Relaxed structures from a DFT study of HI adsorbed on Si0.5Ge0.5(100)-(2×1), with one H on each dimer atom

They can include metastable forms and reference structures, such as a clean host or a free molecule. Learned potentials proposed many of the starting structures, and made any amorphous part.

A slab (Ge28H25ISi28), relaxed in r2SCAN+rVV10 with the first 32 atoms held:
82
Lattice="11.0667 0 0 0 11.0667 0 0 0 28" pbc="T T F"
H 3.598 0.842 5.015
H 9.121 0.841 5.006
H 4.704 1.916 5.021
H 10.257 1.954 5.036
H 0.807 3.582 5.037
H 6.372 3.599 5.017
H 1.93 4.685 5.029
H 7.483 4.721 5.046
H 9.133 6.326 5.044
H 3.584 6.371 5
H 4.724 7.489 5.036
H 10.237 7.505 5.044
H 0.831 9.102 5.049
H 6.342 9.119 5.042
H 1.928 10.234 5.017
H 7.467 10.225 5.018
Ge 2.767 0 5.959
Ge 8.3 0 5.959
Si 0 2.767 5.959
Ge 5.533 2.767 5.959
Ge 2.767 5.533 5.959
Si 8.3 5.533 5.959
Si 0 8.3 5.959
Si 5.533 8.3 5.959
Si 1.383 1.383 7.343
Ge 6.917 1.383 7.343
Si 4.15 4.15 7.343
Ge 9.683 4.15 7.343
Si 1.383 6.917 7.343
Si 6.917 6.917 7.343
Ge 4.15 9.683 7.343
Ge 9.683 9.683 7.343
Si 2.725 2.808 8.675
Si 0.051 5.512 8.703
Ge 5.532 5.534 8.72
Ge 2.754 8.277 8.741
Si 8.259 8.303 8.688
Si 5.55 11.047 8.715
Ge 11.064 0.045 8.76
Ge 8.332 2.74 8.787
Ge 4.118 1.386 9.985
Ge 9.668 6.9 9.985
Si 1.369 4.128 10.136
Si 6.931 4.164 10.059
Si 1.396 9.7 10.055
Si 9.716 1.399 10.228
Ge 4.162 6.918 10.222
Ge 6.906 9.666 10.169
Ge 5.536 2.775 11.368
Si 8.281 5.543 11.352
Ge 11.054 8.323 11.365
Si 2.769 11.056 11.352
Si 0.038 2.765 11.578
Ge 2.729 5.493 11.62
Si 5.537 8.305 11.639
Ge 8.341 11.058 11.633
Si 1.459 1.286 12.816
Ge 9.633 4.239 12.845
Si 6.991 6.838 12.838
Si 4.081 9.775 12.832
Ge 6.831 1.436 12.932
Ge 1.286 6.987 12.937
Si 9.781 9.608 12.911
Ge 4.226 4.076 12.958
Si 4.998 0.451 14.107
Ge 3.258 2.166 14.146
Si 6.078 5.075 14.112
Si 10.515 6.051 14.134
Ge 8.795 7.785 14.117
Ge 2.266 8.885 14.125
Si 0.508 10.595 14.069
Ge 7.784 3.32 14.156
H 5.347 0.036 15.497
H 2.917 5.367 15.544
H 5.753 5.493 15.506
H 10.837 5.646 15.532
H 8.367 8.153 15.546
H 0.165 11.01 15.461
H 2.827 2.492 15.582
H 8.193 2.982 15.598
H 2.67 8.557 15.57
I 2.773 5.515 17.15

A slab (Ge28H25ISi28), relaxed in r2SCAN+rVV10 with the first 32 atoms held:
82
Lattice="11.0667 0 0 0 11.0667 0 0 0 28" pbc="T T F"
H 3.598 0.842 5.015
H 9.121 0.841 5.006
H 4.704 1.916 5.021
H 10.257 1.954 5.036
H 0.807 3.582 5.037
H 6.372 3.599 5.017
H 1.93 4.685 5.029
H 7.483 4.721 5.046
H 9.133 6.326 5.044
H 3.584 6.371 5
H 4.724 7.489 5.036
H 10.237 7.505 5.044
H 0.831 9.102 5.049
H 6.342 9.119 5.042
H 1.928 10.234 5.017
H 7.467 10.225 5.018
Ge 2.767 0 5.959
Ge 8.3 0 5.959
Si 0 2.767 5.959
Ge 5.533 2.767 5.959
Ge 2.767 5.533 5.959
Si 8.3 5.533 5.959
Si 0 8.3 5.959
Si 5.533 8.3 5.959
Si 1.383 1.383 7.343
Ge 6.917 1.383 7.343
Si 4.15 4.15 7.343
Ge 9.683 4.15 7.343
Si 1.383 6.917 7.343
Si 6.917 6.917 7.343
Ge 4.15 9.683 7.343
Ge 9.683 9.683 7.343
Si 2.725 2.808 8.675
Si 0.051 5.512 8.703
Ge 5.532 5.534 8.72
Ge 2.754 8.277 8.741
Si 8.259 8.303 8.689
Si 5.55 11.047 8.715
Ge 11.064 0.044 8.76
Ge 8.332 2.74 8.787
Ge 4.118 1.386 9.985
Ge 9.667 6.9 9.986
Si 1.368 4.128 10.136
Si 6.932 4.164 10.059
Si 1.396 9.7 10.055
Si 9.716 1.399 10.228
Ge 4.162 6.918 10.222
Ge 6.906 9.666 10.169
Ge 5.535 2.775 11.367
Si 8.28 5.543 11.352
Ge 11.054 8.323 11.365
Si 2.769 11.056 11.352
Si 0.037 2.765 11.578
Ge 2.729 5.492 11.62
Si 5.537 8.305 11.639
Ge 8.341 11.058 11.634
Si 1.459 1.286 12.817
Ge 9.633 4.239 12.845
Si 6.991 6.838 12.838
Si 4.081 9.775 12.833
Ge 6.83 1.436 12.932
Ge 1.286 6.987 12.937
Si 9.781 9.608 12.911
Ge 4.227 4.076 12.957
Si 4.997 0.452 14.108
Ge 3.258 2.167 14.146
Si 6.078 5.075 14.112
Si 10.515 6.051 14.134
Ge 8.795 7.785 14.118
Ge 2.266 8.885 14.126
Si 0.508 10.595 14.069
Ge 7.783 3.32 14.156
H 5.347 0.037 15.498
H 2.871 5.436 15.547
H 5.751 5.493 15.506
H 10.837 5.647 15.532
H 8.367 8.153 15.546
H 0.165 11.009 15.461
H 2.827 2.496 15.582
H 8.193 2.981 15.598
H 2.669 8.557 15.57
I 2.771 5.539 17.159

A slab (Ge28H25ISi28), relaxed in r2SCAN+rVV10 with the first 32 atoms held:
82
Lattice="11.0667 0 0 0 11.0667 0 0 0 28" pbc="T T F"
H 3.598 0.842 5.015
H 9.121 0.841 5.006
H 4.704 1.916 5.021
H 10.257 1.954 5.036
H 0.807 3.582 5.037
H 6.372 3.599 5.017
H 1.93 4.685 5.029
H 7.483 4.721 5.046
H 9.133 6.326 5.044
H 3.584 6.371 5
H 4.724 7.489 5.036
H 10.237 7.505 5.044
H 0.831 9.102 5.049
H 6.342 9.119 5.042
H 1.928 10.234 5.017
H 7.467 10.225 5.018
Ge 2.767 0 5.959
Ge 8.3 0 5.959
Si 0 2.767 5.959
Ge 5.533 2.767 5.959
Ge 2.767 5.533 5.959
Si 8.3 5.533 5.959
Si 0 8.3 5.959
Si 5.533 8.3 5.959
Si 1.383 1.383 7.343
Ge 6.917 1.383 7.343
Si 4.15 4.15 7.343
Ge 9.683 4.15 7.343
Si 1.383 6.917 7.343
Si 6.917 6.917 7.343
Ge 4.15 9.683 7.343
Ge 9.683 9.683 7.343
Si 2.726 2.806 8.675
Si 0.05 5.513 8.703
Ge 5.534 5.532 8.721
Ge 2.752 8.279 8.741
Si 8.258 8.305 8.688
Si 5.551 11.047 8.714
Ge 11.062 0.046 8.76
Ge 8.332 2.739 8.787
Ge 4.122 1.385 9.986
Ge 9.666 6.903 9.985
Si 1.366 4.126 10.133
Si 6.932 4.159 10.06
Si 1.393 9.702 10.055
Si 9.712 1.395 10.232
Ge 4.163 6.92 10.218
Ge 6.91 9.671 10.171
Si 8.281 5.542 11.35
Si 2.768 11.058 11.35
Ge 5.542 2.768 11.373
Ge 11.05 8.327 11.367
Si 0.035 2.761 11.577
Ge 2.731 5.49 11.608
Si 5.537 8.311 11.634
Ge 8.339 11.062 11.65
Si 1.459 1.285 12.816
Ge 9.629 4.234 12.844
Si 6.983 6.836 12.831
Si 4.082 9.778 12.829
Ge 4.223 4.075 12.942
Ge 1.293 6.985 12.92
Si 9.786 9.615 12.927
Ge 6.829 1.437 12.96
Si 4.981 0.456 14.117
Ge 3.251 2.181 14.141
Si 6.058 5.083 14.106
Si 10.537 6.037 14.124
Ge 8.808 7.761 14.096
Ge 2.275 8.871 14.117
Si 0.527 10.589 14.077
Ge 7.774 3.34 14.164
H 5.298 0.029 15.509
H 5.715 5.504 15.497
H 10.864 5.648 15.527
H 8.373 8.094 15.543
H 0.211 11.002 15.473
H 2.82 2.525 15.575
H 8.192 3.044 15.612
H 2.678 8.528 15.56
H 8.335 9.666 16.391
I 8.314 0.084 17.055
